Relaxed crystal structures

TiNb4O5 (P4/m), relaxed in r2SCAN+U:
{"group": "P4/m", "cell": {"a": 9.363, "c": 4.192}, "sites": [["Ti", "1a", 0, 0, 0], ["Ti", "2f", 0, 0.5, 0.5], ["Nb", "4j", 0.3978, 0.8032, 0], ["Nb", "4k", 0.1992, 0.8997, 0.5], ["Nb", "4k", 0.6, 0.7016, 0.5], ["O", "4j", 0.1967, 0.901, 0], ["O", "2e", 0, 0.5, 0], ["O", "4j", 0.599, 0.7005, 0], ["O", "4k", 0.3023, 0.0982, 0.5], ["O", "1d", 0.5, 0.5, 0.5]]}

Zr2TiO3 (P-62m), relaxed in r2SCAN+U:
{"group": "P-62m", "cell": {"a": 5.196, "c": 3.128}, "sites": [["Ti", "1a", 0, 0, 0], ["Zr", "2d", "1/3", "2/3", 0.5], ["O", "3f", 0.388, 0, 0]]}

Zr2TiO3 (P-6), relaxed in r2SCAN+U:
{"group": "P-6", "cell": {"a": 5.213, "c": 3.085}, "sites": [["Zr", "1a", 0, 0, 0], ["Ti", "1d", "1/3", "2/3", 0.5], ["Zr", "1f", "2/3", "1/3", 0.5], ["O", "3j", 0.4051, 0.9949, 0]]}

Hf4TiO5 (P31m), relaxed in r2SCAN+U:
{"group": "P31m", "cell": {"a": 5.186, "c": 15.596}, "sites": [["Ti", "2b", "1/3", "2/3", 0], ["Hf", "2b", "1/3", "2/3", 0.191], ["Hf", "2b", "1/3", "2/3", 0.3952], ["Hf", "2b", "1/3", "2/3", 0.5996], ["Hf", "2b", "1/3", "2/3", 0.8041], ["Ti", "1a", 0, 0, 0.1012], ["Hf", "1a", 0, 0, 0.2942], ["Hf", "1a", 0, 0, 0.4975], ["Hf", "1a", 0, 0, 0.7011], ["Hf", "1a", 0, 0, 0.8992], ["O", "3c", 0.3907, 0, 0.0941], ["O", "3c", 0.4078, 0, 0.2929], ["O", "3c", 0.408, 0, 0.4974], ["O", "3c", 0.4082, 0, 0.7016], ["O", "3c", 0.403, 0, 0.9043]]}

Zr4TiO5 (P31m), relaxed in r2SCAN+U:
{"group": "P31m", "cell": {"a": 5.244, "c": 15.666}, "sites": [["Ti", "2b", "1/3", "2/3", 0], ["Zr", "2b", "1/3", "2/3", 0.1907], ["Zr", "2b", "1/3", "2/3", 0.395], ["Zr", "2b", "1/3", "2/3", 0.6001], ["Zr", "2b", "1/3", "2/3", 0.8051], ["Ti", "1a", 0, 0, 0.0985], ["Zr", "1a", 0, 0, 0.2929], ["Zr", "1a", 0, 0, 0.4976], ["Zr", "1a", 0, 0, 0.7023], ["Zr", "1a", 0, 0, 0.9028], ["O", "3c", 0.3862, 0, 0.092], ["O", "3c", 0.4066, 0, 0.2923], ["O", "3c", 0.4069, 0, 0.4976], ["O", "3c", 0.4073, 0, 0.7025], ["O", "3c", 0.4046, 0, 0.9068]]}

Zr7Ti2O9 (P-62m), relaxed in r2SCAN+U:
{"group": "P-62m", "cell": {"a": 5.243, "c": 9.353}, "sites": [["Ti", "2c", "1/3", "2/3", 0], ["Zr", "4h", "1/3", "2/3", 0.3282], ["Zr", "2e", 0, 0, 0.1653], ["Zr", "1b", 0, 0, 0.5], ["O", "6i", 0.4056, 0, 0.158], ["O", "3g", 0.4077, 0, 0.5]]}

Zr7Ti2O9 (P-62m), relaxed in r2SCAN+U:
{"group": "P-62m", "cell": {"a": 5.237, "c": 18.73}, "sites": [["Ti", "4h", "1/3", "2/3", 0.078], ["Zr", "4h", "1/3", "2/3", 0.2424], ["Zr", "4h", "1/3", "2/3", 0.4142], ["Zr", "1a", 0, 0, 0], ["Zr", "2e", 0, 0, 0.1614], ["Zr", "2e", 0, 0, 0.3288], ["Zr", "1b", 0, 0, 0.5], ["O", "3f", 0.4051, 0, 0], ["O", "6i", 0.4066, 0, 0.1573], ["O", "6i", 0.4076, 0, 0.3284], ["O", "3g", 0.4073, 0, 0.5]]}

TiOS (P213), relaxed in r2SCAN+U:
{"group": "P2_13", "cell": {"a": 5.424}, "sites": [["Ti", "4a", 0.0723, 0.0723, 0.0723], ["S", "4a", 0.3299, 0.3299, 0.3299], ["O", "4a", 0.6526, 0.6526, 0.6526]]}

TiOSe (P213), relaxed in r2SCAN+U:
{"group": "P2_13", "cell": {"a": 5.566}, "sites": [["Ti", "4a", 0.0776, 0.0776, 0.0776], ["Se", "4a", 0.3375, 0.3375, 0.3375], ["O", "4a", 0.6484, 0.6484, 0.6484]]}
